Relaxed structures: BaCa2P2

One point defect at a time was put into BaCa2P2: P vacancy; Ca vacancy; Ba vacancy. The perfect cell has 45 atoms. Its lattice was held, and the atoms relaxed.

BaCa2P2 (P-3m1), relaxed in PBEsol:
{"group": "P-3m1", "cell": {"a": 4.721, "c": 7.719}, "sites": [["Ba", "1a", 0, 0, 0], ["Ca", "2d", "1/3", "2/3", 0.3615], ["P", "2d", "1/3", "2/3", 0.7436]]}

BaCa2P2 (P-3m1), relaxed in r2SCAN+D3(BJ)-ATM:
{"group": "P-3m1", "cell": {"a": 4.747, "c": 7.801}, "sites": [["Ba", "1a", 0, 0, 0], ["Ca", "2d", "1/3", "2/3", 0.3623], ["P", "2d", "1/3", "2/3", 0.7415]]}

A neutral P vacancy in BaCa2P2 (P-3m1), 45-atom cell, relaxed in r2SCAN:
{"group": "R3m", "cell": {"a": 14.3, "c": 23.561}, "sites": [["Ba", "9b", 0.1008, 0.5504, 0.8923], ["Ba", "9b", 0.1075, 0.5538, 0.5544], ["Ba", "9b", 0.1103, 0.2205, 0.5557], ["Ca", "3a", 0, 0, 0.0004], ["Ca", "3a", 0, 0, 0.3422], ["Ca", "3a", 0, 0, 0.6779], ["Ca", "9b", 0.2183, 0.1092, 0.1006], ["Ca", "9b", 0.2217, 0.1108, 0.4338], ["Ca", "9b", 0.2218, 0.4436, 0.4355], ["Ca", "18c", 0.001, 0.3343, 0.677], ["P", "3a", 0, 0, 0.4689], ["P", "3a", 0, 0, 0.8033], ["P", "9b", 0.222, 0.4439, 0.6419], ["P", "9b", 0.222, 0.111, 0.3075], ["P", "9b", 0.2222, 0.1111, 0.6429], ["P", "18c", 0.0003, 0.3307, 0.1358]]}

A neutral P vacancy in BaCa2P2 (P-3m1), 45-atom cell, relaxed in PBEsol:
{"group": "R3m", "cell": {"a": 14.164, "c": 23.156}, "sites": [["Ba", "9b", 0.1006, 0.5503, 0.8924], ["Ba", "9b", 0.1067, 0.5534, 0.5543], ["Ba", "9b", 0.1101, 0.2202, 0.5558], ["Ca", "3a", 0, 0, 0.3419], ["Ca", "3a", 0, 0, 0.6781], ["Ca", "3a", 0, 0, 0.9983], ["Ca", "9b", 0.2161, 0.108, 0.1009], ["Ca", "9b", 0.2217, 0.1108, 0.434], ["Ca", "9b", 0.2217, 0.4434, 0.4362], ["Ca", "18c", 0.0013, 0.3343, 0.6768], ["P", "3a", 0, 0, 0.4698], ["P", "3a", 0, 0, 0.8047], ["P", "9b", 0.2218, 0.4436, 0.6407], ["P", "9b", 0.222, 0.111, 0.6423], ["P", "9b", 0.2221, 0.111, 0.3066], ["P", "18c", 0.0003, 0.3302, 0.1367]]}

A neutral P vacancy in BaCa2P2 (P-3m1), 45-atom cell, relaxed in r2SCAN+D3(BJ)-ATM:
{"group": "R3m", "cell": {"a": 14.242, "c": 23.403}, "sites": [["Ba", "9b", 0.1012, 0.5506, 0.8922], ["Ba", "9b", 0.1075, 0.5538, 0.5544], ["Ba", "9b", 0.1103, 0.2205, 0.5557], ["Ca", "3a", 0, 0, 0.0002], ["Ca", "3a", 0, 0, 0.3423], ["Ca", "3a", 0, 0, 0.6779], ["Ca", "9b", 0.2173, 0.1086, 0.1007], ["Ca", "9b", 0.2217, 0.1109, 0.4339], ["Ca", "9b", 0.2218, 0.4436, 0.4357], ["Ca", "18c", 0.0011, 0.3342, 0.6769], ["P", "3a", 0, 0, 0.4691], ["P", "3a", 0, 0, 0.8036], ["P", "9b", 0.2219, 0.111, 0.3073], ["P", "9b", 0.222, 0.4439, 0.6416], ["P", "9b", 0.2221, 0.1111, 0.6427], ["P", "18c", 0.0002, 0.3306, 0.136]]}

A neutral Ca vacancy in BaCa2P2 (P-3m1), 45-atom cell, spin-polarized, relaxed in r2SCAN:
{"group": "R3m", "cell": {"a": 14.3, "c": 23.561}, "sites": [["Ba", "9b", 0.11, 0.2201, 0.5541], ["Ba", "9b", 0.1107, 0.2213, 0.223], ["Ba", "9b", 0.1109, 0.2218, 0.8898], ["Ca", "3a", 0, 0, 0.342], ["Ca", "3a", 0, 0, 0.6774], ["Ca", "9b", 0.2052, 0.1026, 0.0968], ["Ca", "9b", 0.221, 0.442, 0.1017], ["Ca", "9b", 0.2216, 0.1108, 0.7694], ["Ca", "18c", 0.0002, 0.3362, 0.0106], ["P", "3a", 0, 0, 0.1503], ["P", "3a", 0, 0, 0.4693], ["P", "3a", 0, 0, 0.8031], ["P", "9b", 0.2169, 0.4339, 0.6375], ["P", "9b", 0.2204, 0.1102, 0.6422], ["P", "9b", 0.2214, 0.4429, 0.9773], ["P", "18c", 0.004, 0.3356, 0.8016]]}

A neutral Ca vacancy in BaCa2P2 (P-3m1), 45-atom cell, spin-polarized, relaxed in PBEsol:
{"group": "R3m", "cell": {"a": 14.164, "c": 23.156}, "sites": [["Ba", "9b", 0.1096, 0.2191, 0.8913], ["Ba", "9b", 0.1101, 0.555, 0.8899], ["Ba", "9b", 0.1105, 0.221, 0.5544], ["Ca", "3a", 0, 0, 0.3409], ["Ca", "3a", 0, 0, 0.677], ["Ca", "9b", 0.2055, 0.1028, 0.0964], ["Ca", "9b", 0.2209, 0.4419, 0.1018], ["Ca", "9b", 0.2218, 0.1109, 0.7699], ["Ca", "18c", 0.0027, 0.3343, 0.3432], ["P", "3a", 0, 0, 0.1523], ["P", "3a", 0, 0, 0.4698], ["P", "3a", 0, 0, 0.8036], ["P", "9b", 0.2168, 0.4335, 0.6365], ["P", "9b", 0.2202, 0.1101, 0.6412], ["P", "9b", 0.2215, 0.4429, 0.9762], ["P", "18c", 0.0044, 0.336, 0.8024]]}

A neutral Ca vacancy in BaCa2P2 (P-3m1), 45-atom cell, spin-polarized, relaxed in r2SCAN+D3(BJ)-ATM:
{"group": "R3m", "cell": {"a": 14.242, "c": 23.403}, "sites": [["Ba", "9b", 0.1101, 0.2203, 0.5541], ["Ba", "9b", 0.1107, 0.2214, 0.8898], ["Ba", "9b", 0.1108, 0.2217, 0.2231], ["Ca", "3a", 0, 0, 0.3419], ["Ca", "3a", 0, 0, 0.6773], ["Ca", "9b", 0.2051, 0.1025, 0.0968], ["Ca", "9b", 0.221, 0.442, 0.1018], ["Ca", "9b", 0.2216, 0.1108, 0.7694], ["Ca", "18c", 0.0001, 0.336, 0.0105], ["P", "3a", 0, 0, 0.1505], ["P", "3a", 0, 0, 0.4695], ["P", "3a", 0, 0, 0.8032], ["P", "9b", 0.2174, 0.4348, 0.6374], ["P", "9b", 0.2204, 0.1102, 0.6419], ["P", "9b", 0.2214, 0.4429, 0.9771], ["P", "18c", 0.004, 0.3356, 0.8019]]}

A neutral Ba vacancy in BaCa2P2 (P-3m1), 45-atom cell, spin-polarized, relaxed in r2SCAN:
{"group": "R-3m", "cell": {"a": 14.3, "c": 23.561}, "sites": [["Ba", "6c", 0, 0, 0.3318], ["Ba", "18f", 0, 0.3309, 0], ["Ca", "18h", 0.1085, 0.2169, 0.8811], ["Ca", "18h", 0.109, 0.2179, 0.5458], ["Ca", "18h", 0.1093, 0.5546, 0.8804], ["P", "18h", 0.1022, 0.5511, 0.7563], ["P", "18h", 0.1097, 0.5549, 0.4202], ["P", "18h", 0.1106, 0.2211, 0.4185]]}

A neutral Ba vacancy in BaCa2P2 (P-3m1), 45-atom cell, spin-polarized, relaxed in PBEsol:
{"group": "R-3m", "cell": {"a": 14.164, "c": 23.156}, "sites": [["Ba", "6c", 0, 0, 0.3311], ["Ba", "18f", 0, 0.3304, 0], ["Ca", "18h", 0.1078, 0.2157, 0.8817], ["Ca", "18h", 0.1085, 0.5542, 0.8807], ["Ca", "18h", 0.1087, 0.2174, 0.546], ["P", "18h", 0.1012, 0.5506, 0.7556], ["P", "18h", 0.1093, 0.5547, 0.4195], ["P", "18h", 0.1104, 0.2208, 0.4171]]}

A neutral Ba vacancy in BaCa2P2 (P-3m1), 45-atom cell, spin-polarized, relaxed in r2SCAN+D3(BJ)-ATM:
{"group": "R-3m", "cell": {"a": 14.242, "c": 23.403}, "sites": [["Ba", "6c", 0, 0, 0.3317], ["Ba", "18f", 0, 0.331, 0], ["Ca", "18h", 0.1084, 0.2168, 0.8814], ["Ca", "18h", 0.109, 0.218, 0.5458], ["Ca", "18h", 0.1094, 0.5547, 0.8804], ["P", "18h", 0.1023, 0.5512, 0.7558], ["P", "18h", 0.1098, 0.5549, 0.4201], ["P", "18h", 0.1106, 0.2212, 0.4183]]}
